Relaxed structures from a DFT study of interstitial O in amorphous InGaZnO4 (cooled at 270 K/ps)

They can include metastable forms and reference structures, such as a clean host or a free molecule. Learned potentials proposed many of the starting structures, and made any amorphous part.

A periodic cell (24 Ga, 24 In, 97 O and 24 Zn atoms, charge -2), relaxed in r2SCAN:
169
Lattice="12.8965 0 0 0 12.8965 0 0 0 12.8965" pbc="T T T"
O 12.219 7.022 0.01
In 6.366 8.305 0.048
O 0.519 0.525 0.095
O 0.549 4.544 0.115
In 0.211 8.899 0.105
In 12.768 2.473 0.22
Zn 10.319 7.717 0.213
O 6.123 2.485 0.355
Zn 5.408 4.436 0.439
Zn 8.969 10.283 0.466
In 3.44 10.959 0.545
O 6.822 5.874 0.6
Ga 3.072 7.414 0.557
O 10.724 9.442 0.858
O 5.28 10.135 0.923
Ga 0.212 11.848 0.895
O 9.81 5.962 1.105
In 11.815 5.349 1.212
O 4.742 7.59 1.243
O 8.898 1.998 1.285
O 7.778 8.866 1.438
O 4.411 0.038 1.589
Zn 3.372 1.85 1.56
O 11.506 3.31 1.653
O 4.026 3.951 1.663
In 2.051 4.632 1.666
O 1.81 11.342 1.678
In 6.389 11.764 1.658
O 8.53 11.839 1.691
O 1.843 6.714 1.784
O 1.464 2.535 1.865
In 7.045 2.31 2.167
O 11.969 11.659 2.263
O 0.027 9.028 2.397
Ga 10.191 2.456 2.523
Zn 6.615 5.91 2.482
Ga 11.192 9.888 2.635
Zn 4.85 9.016 2.657
O 6.82 0.495 3.107
O 12.022 6.025 3.189
Zn 0.648 7.358 3.25
Zn 1.435 10.201 3.171
Zn 10.118 6.681 3.349
Zn 8.047 8.514 3.258
O 6.62 3.87 3.409
O 10.515 0.87 3.451
O 8.17 6.442 3.502
O 10.062 8.614 3.547
O 3.111 9.239 3.461
O 5.067 6.009 3.607
O 5.469 11.079 3.585
O 3.609 1.97 3.709
In 8.765 12.412 3.743
In 4.452 4.02 3.8
O 2.176 4.457 3.824
In 4.754 0.15 3.925
In 1.358 2.263 3.963
O 9.54 3.359 3.99
O 0.784 0.146 4.143
Ga 11.871 12.552 4.051
O 10.682 11.095 4.188
O 6.113 8.529 4.263
O 8.106 10.463 4.389
O 12.341 2.88 4.741
Zn 11.801 4.763 4.706
In 8.177 4.787 4.842
Ga 6.382 10.263 4.966
Ga 5.583 6.926 5.094
O 1.32 7.613 5.111
Ga 2.89 8.713 5.17
O 0.968 10.377 5.158
O 10.198 5.728 5.352
O 3.423 12.327 5.441
O 8.557 0.777 5.506
In 10.324 1.941 5.504
In 9.779 9.742 5.516
O 5.529 1.284 5.606
In 2.328 5.605 5.563
Ga 1.603 12.12 5.551
O 3.876 7.17 5.761
O 11.508 0.224 5.934
Zn 3.8 2.118 5.941
O 4.033 4.144 5.959
O 11.518 8.553 5.982
O 1.735 2.275 6.101
O 6.864 6.11 6.102
Ga 7.16 1.685 6.276
O 0.297 4.965 6.255
O 7.724 3.463 6.447
Ga 0.306 9.145 6.426
Ga 10.506 7.112 6.521
O 8.906 8.042 6.547
Ga 0.041 3.095 6.601
O 3.265 9.566 6.747
O 6.211 10.709 6.695
Zn 4.309 11.243 6.879
O 11.007 3.281 6.967
O 9.484 10.857 7.236
O 1.199 12.53 7.268
Zn 6.721 4.697 7.605
O 2.529 5.625 7.681
Ga 7.592 7.352 7.656
Zn 3.804 7.845 7.667
In 11.066 12.068 7.686
O 5.811 7.847 7.933
O 0.741 8.062 7.9
O 12.565 10.399 7.937
Zn 2.008 1.304 7.951
O 3.881 2.203 7.963
Ga 3.724 4.174 7.962
Zn 7.707 10.658 8.002
O 6.969 1.375 8.143
In 0.486 6.037 8.069
O 11.213 6.477 8.123
In 10.058 4.638 8.237
O 8.3 5.713 8.344
O 0.391 2.592 8.434
O 4.504 12.326 8.525
O 10.056 0.801 8.68
O 5.211 4.923 8.699
Ga 5.209 1.111 8.76
Ga 0.97 11.639 8.889
O 7.783 8.78 9.112
Ga 8.322 0.661 9.29
In 12.171 8.714 9.28
O 7.685 11.885 9.494
O 2.058 0.206 9.598
O 3.737 7.809 9.595
O 2.232 10.46 9.626
Ga 5.75 8.585 9.653
O 12.2 12.344 9.665
In 11.721 1.577 9.849
O 10.609 3.48 9.836
O 2.877 3.946 9.776
Ga 1.084 3.629 9.882
O 0.3 5.26 9.975
Ga 3.798 11.402 9.964
O 10.572 9.415 10.34
O 5.25 10.246 10.301
O 5.36 1.638 10.518
In 4.42 5.995 10.497
Zn 2.345 8.731 10.559
Ga 8.849 8.736 10.622
O 8.311 1.648 10.917
O 0.528 8.151 10.855
Zn 3.969 2.984 11.005
O 0.558 2.327 11.052
O 5.933 7.427 11.096
Zn 6.834 11.237 11.085
Zn 11.285 11.207 11.158
Ga 9.64 2.978 11.297
Zn 6.759 2.941 11.383
O 5.277 4.357 11.442
In 1.966 0.649 11.548
Zn 0.794 6.188 11.64
O 9.097 7.198 11.671
O 3.616 12.108 11.708
O 8.393 4.169 11.799
O 7.755 9.661 11.806
O 10.899 1.826 11.976
O 2.821 6.268 12.001
O 9.722 11.7 12.039
O 12.858 10.809 12.277
Zn 5.099 0.791 12.454
O 3.323 1.909 12.469
O 6.737 12.558 12.556
Ga 8.467 5.75 12.687
In 8.814 0.4 12.808
O 2.43 9.056 12.752

A periodic cell (24 Ga, 24 In, 97 O and 24 Zn atoms, charge -2), relaxed in HSE06:
169
Lattice="12.8965 0 0 0 12.8965 0 0 0 12.8965" pbc="T T T"
O 12.243 7.023 0.021
O 0.526 0.527 0.094
O 0.548 4.532 0.138
In 6.36 8.319 0.053
In 0.227 8.896 0.111
In 12.766 2.47 0.215
Zn 10.338 7.704 0.205
O 6.127 2.493 0.353
Zn 5.399 4.433 0.435
Ga 3.073 7.403 0.541
Zn 8.956 10.285 0.488
In 3.434 10.952 0.533
O 6.83 5.853 0.6
O 10.701 9.431 0.878
O 5.265 10.151 0.938
Ga 0.223 11.853 0.904
O 9.822 5.946 1.07
In 11.809 5.336 1.203
O 4.737 7.602 1.221
O 8.888 1.979 1.29
O 7.758 8.855 1.442
O 4.412 0.056 1.6
Zn 3.366 1.851 1.563
O 11.491 3.297 1.631
O 4.015 3.951 1.666
In 2.041 4.613 1.689
O 1.822 11.338 1.671
In 6.358 11.783 1.67
O 8.489 11.842 1.703
O 1.863 6.688 1.768
O 1.46 2.527 1.887
In 7.039 2.309 2.16
O 11.993 11.65 2.277
O 0.034 9.02 2.391
Ga 10.187 2.446 2.518
Zn 6.644 5.886 2.482
Ga 11.201 9.882 2.637
Zn 4.842 9.005 2.658
O 6.814 0.513 3.108
O 12.027 6.005 3.17
Zn 0.663 7.336 3.231
Zn 1.445 10.188 3.165
Zn 8.056 8.501 3.254
O 10.508 0.859 3.446
O 6.617 3.861 3.396
Zn 10.14 6.684 3.384
O 8.19 6.42 3.501
O 3.117 9.239 3.482
O 5.085 6.004 3.6
O 10.062 8.615 3.558
O 5.478 11.104 3.597
O 3.615 1.977 3.731
In 8.753 12.418 3.741
In 4.45 4.03 3.793
O 2.184 4.451 3.833
In 4.756 0.161 3.939
In 1.362 2.253 3.979
O 9.542 3.349 3.985
Ga 11.864 12.546 4.054
O 0.776 0.141 4.165
O 10.686 11.086 4.18
O 6.124 8.534 4.253
O 8.114 10.48 4.402
O 12.346 2.871 4.74
Zn 11.813 4.762 4.711
In 8.183 4.778 4.838
Ga 6.39 10.265 4.957
Ga 5.59 6.929 5.08
O 1.347 7.555 5.082
Ga 2.873 8.69 5.179
O 0.978 10.361 5.178
O 10.206 5.74 5.339
O 3.422 12.319 5.435
O 8.559 0.789 5.494
In 10.328 1.936 5.489
In 9.782 9.751 5.514
O 5.532 1.268 5.618
In 2.334 5.6 5.564
Ga 1.608 12.111 5.557
O 3.894 7.165 5.763
O 11.49 0.217 5.937
Zn 3.811 2.136 5.937
O 4.038 4.151 5.952
O 11.516 8.565 5.984
O 1.727 2.279 6.107
O 6.876 6.125 6.087
Ga 7.161 1.685 6.272
O 0.294 4.955 6.259
O 7.691 3.468 6.423
Ga 10.513 7.117 6.517
Ga 0.269 9.201 6.471
Ga 0.032 3.094 6.6
O 8.921 8.052 6.556
O 3.27 9.558 6.741
O 6.213 10.696 6.686
O 10.989 3.281 6.944
Zn 4.316 11.244 6.875
O 9.497 10.863 7.229
O 1.208 12.522 7.272
Zn 6.706 4.722 7.586
O 2.506 5.604 7.67
Ga 7.612 7.353 7.657
Zn 3.851 7.87 7.658
In 11.053 12.085 7.694
Zn 2.003 1.31 7.947
O 0.694 8.065 7.9
O 3.887 2.203 7.954
Ga 3.712 4.174 7.966
O 5.841 7.844 7.952
O 12.553 10.415 7.958
Zn 7.717 10.667 7.995
O 6.972 1.371 8.141
In 0.478 6.041 8.056
O 11.209 6.443 8.098
In 10.062 4.632 8.228
O 8.308 5.705 8.322
O 0.364 2.587 8.433
O 4.497 12.33 8.536
O 10.056 0.797 8.699
O 5.194 4.932 8.696
Ga 5.21 1.113 8.755
Ga 0.968 11.664 8.903
O 7.796 8.781 9.122
Ga 8.32 0.666 9.296
In 12.188 8.744 9.312
O 7.69 11.89 9.493
O 2.042 0.224 9.608
O 3.753 7.812 9.588
O 2.224 10.475 9.635
Ga 5.775 8.591 9.661
O 12.193 12.354 9.668
O 10.589 3.471 9.816
O 2.858 3.913 9.755
In 11.717 1.58 9.859
Ga 1.069 3.625 9.87
O 0.307 5.264 9.96
Ga 3.797 11.4 9.968
O 10.576 9.417 10.346
O 5.252 10.248 10.296
O 5.363 1.649 10.508
In 4.44 6.014 10.491
Zn 2.353 8.729 10.55
Ga 8.853 8.738 10.631
O 8.312 1.641 10.926
O 0.533 8.164 10.86
Zn 3.969 2.992 10.996
O 0.556 2.333 11.052
O 5.934 7.444 11.108
Zn 6.842 11.235 11.082
Zn 11.272 11.215 11.182
Ga 9.637 2.974 11.285
Zn 6.757 2.954 11.38
O 5.262 4.372 11.437
In 1.966 0.663 11.55
Zn 0.797 6.183 11.635
O 9.099 7.2 11.667
O 3.595 12.102 11.709
O 8.397 4.171 11.78
O 7.758 9.661 11.812
O 10.916 1.851 11.956
O 2.827 6.292 11.965
O 9.716 11.721 12.07
O 12.837 10.799 12.308
Zn 5.095 0.805 12.451
O 3.324 1.909 12.461
O 6.719 12.555 12.562
Ga 8.467 5.749 12.673
In 8.771 0.392 12.818
O 2.426 9.053 12.762

A periodic cell (24 Ga, 24 In, 96 O and 24 Zn atoms), relaxed in r2SCAN:
168
Lattice="12.8965 0 0 0 12.8965 0 0 0 12.8965" pbc="T T T"
O 12.353 7.102 0.013
In 8.688 0.387 0.09
O 0.7 0.571 0.092
In 0.521 8.895 0.064
In 0.027 2.521 0.24
O 0.681 4.624 0.176
O 2.586 9.082 0.174
O 6.237 2.353 0.335
Zn 5.452 4.292 0.459
In 3.395 11.08 0.603
Ga 3.16 7.392 0.697
O 10.502 9.523 0.753
Zn 8.612 9.904 0.868
O 5.251 10.191 0.948
Ga 0.252 11.936 0.874
O 7.074 5.216 0.985
O 9.966 6.019 1.068
In 11.957 5.394 1.24
O 4.887 7.52 1.314
O 8.945 2.02 1.381
Zn 3.348 1.774 1.506
O 7.479 8.441 1.575
O 11.622 3.368 1.667
O 4.119 3.828 1.731
In 2.164 4.608 1.707
O 8.485 11.719 1.651
In 6.282 11.881 1.69
O 4.319 12.89 1.69
O 1.767 11.385 1.756
O 1.535 2.53 1.895
O 1.919 6.692 1.905
In 7.069 2.429 2.177
O 11.899 11.738 2.159
Zn 6.626 6.523 2.272
O 12.887 9.059 2.357
Ga 10.287 2.553 2.527
Ga 11.19 9.96 2.514
Zn 4.894 9.114 2.678
Zn 10.066 6.785 2.949
O 6.845 0.52 3.051
O 11.948 6.09 3.25
Zn 0.601 7.38 3.216
Zn 1.422 10.193 3.197
O 10.565 0.942 3.418
Zn 8.039 8.542 3.437
O 10.067 8.682 3.419
O 3.118 9.242 3.425
O 5.409 5.811 3.591
O 8.263 6.482 3.57
O 5.452 11.071 3.613
In 8.777 12.441 3.703
O 3.594 1.948 3.834
In 4.516 3.961 3.85
O 2.22 4.424 3.835
In 4.652 0.103 3.997
In 1.406 2.253 4.002
O 6.701 3.31 4.004
O 9.756 3.574 4.003
Ga 11.879 12.577 3.969
O 10.648 11.145 4.107
O 0.788 0.138 4.174
O 6.103 8.528 4.306
O 8.089 10.458 4.354
Zn 11.636 4.762 4.682
O 12.429 2.952 4.769
In 8.266 4.889 4.926
Ga 6.379 10.281 5.004
Ga 5.674 6.849 5.054
O 1.364 7.63 5.082
Ga 3.043 8.677 5.121
O 0.886 10.377 5.176
O 8.54 0.947 5.302
In 9.822 9.746 5.437
Ga 7.066 2.043 5.493
In 10.379 1.967 5.461
In 2.319 5.564 5.548
O 3.354 12.255 5.538
O 5.528 1.125 5.649
O 3.926 7.079 5.573
Ga 1.536 12.096 5.613
O 11.507 0.211 5.856
O 4.022 4.215 5.939
O 10.22 5.524 5.911
Zn 3.853 2.132 6.039
O 11.548 8.555 5.981
O 6.932 6.119 6.143
O 1.77 2.237 6.198
Ga 0.439 8.881 6.203
O 0.308 5.051 6.333
O 7.793 3.442 6.52
O 8.94 8.097 6.536
Ga 0.077 3.179 6.626
Ga 10.526 7.172 6.659
O 3.329 9.44 6.739
O 6.201 10.752 6.71
Zn 4.28 11.18 6.939
O 11.096 3.082 7.046
O 9.439 10.902 7.112
O 1.065 12.439 7.365
In 11.063 12.046 7.533
O 2.637 5.808 7.645
Ga 7.628 7.355 7.635
Zn 3.939 7.572 7.553
Zn 6.833 4.678 7.692
O 4.548 2.53 7.827
O 5.874 7.97 7.796
Ga 3.931 4.329 7.93
O 0.774 8.264 7.947
Zn 7.696 10.792 7.94
Zn 1.758 1.274 7.96
In 10.092 4.606 8.092
In 0.571 6.162 8.106
O 11.307 6.731 8.308
O 8.393 5.766 8.367
O 0.489 2.79 8.479
O 12.2 10.56 8.542
O 5.323 5.261 8.65
O 4.577 12.229 8.607
O 10.517 0.504 9.005
Ga 4.638 1.139 8.995
Ga 0.831 11.513 8.97
O 7.776 8.752 9.165
In 11.963 8.616 9.377
O 2.854 1.26 9.524
O 3.815 7.796 9.505
O 2.291 10.562 9.526
O 7.766 11.925 9.489
Ga 5.752 8.521 9.567
O 10.63 3.481 9.737
Zn 2.144 8.638 9.726
O 3.114 4.166 9.755
In 11.996 1.745 9.932
Ga 1.337 3.756 9.879
O 0.376 0.018 10.038
O 0.49 5.365 9.991
Ga 3.927 11.247 10.029
Ga 9.127 0.048 10.095
O 5.341 10.136 10.413
O 5.551 1.68 10.496
In 4.425 5.981 10.55
Ga 8.672 8.569 10.732
O 0.611 8.206 10.779
O 10.479 9.08 10.757
Zn 4.035 2.996 11.018
O 8.515 1.557 11.077
O 0.809 2.559 11.127
O 5.961 7.42 11.081
Zn 6.879 11.243 11.052
In 1.963 0.676 11.329
Ga 9.775 2.987 11.277
Zn 6.895 2.936 11.361
O 5.372 4.359 11.47
O 8.483 4.141 11.741
Zn 0.946 6.215 11.678
O 3.551 12.071 11.654
O 9.734 12.096 11.662
O 8.907 7.11 11.822
Zn 10.915 10.659 11.939
O 11.155 2.016 11.966
O 7.769 9.701 11.954
O 2.923 6.277 12.121
Zn 5.151 0.829 12.328
O 3.417 1.838 12.427
O 12.781 10.751 12.384
O 6.689 12.505 12.556
Ga 8.498 5.608 12.821
Zn 10.502 7.72 12.773
In 6.135 8.533 12.802
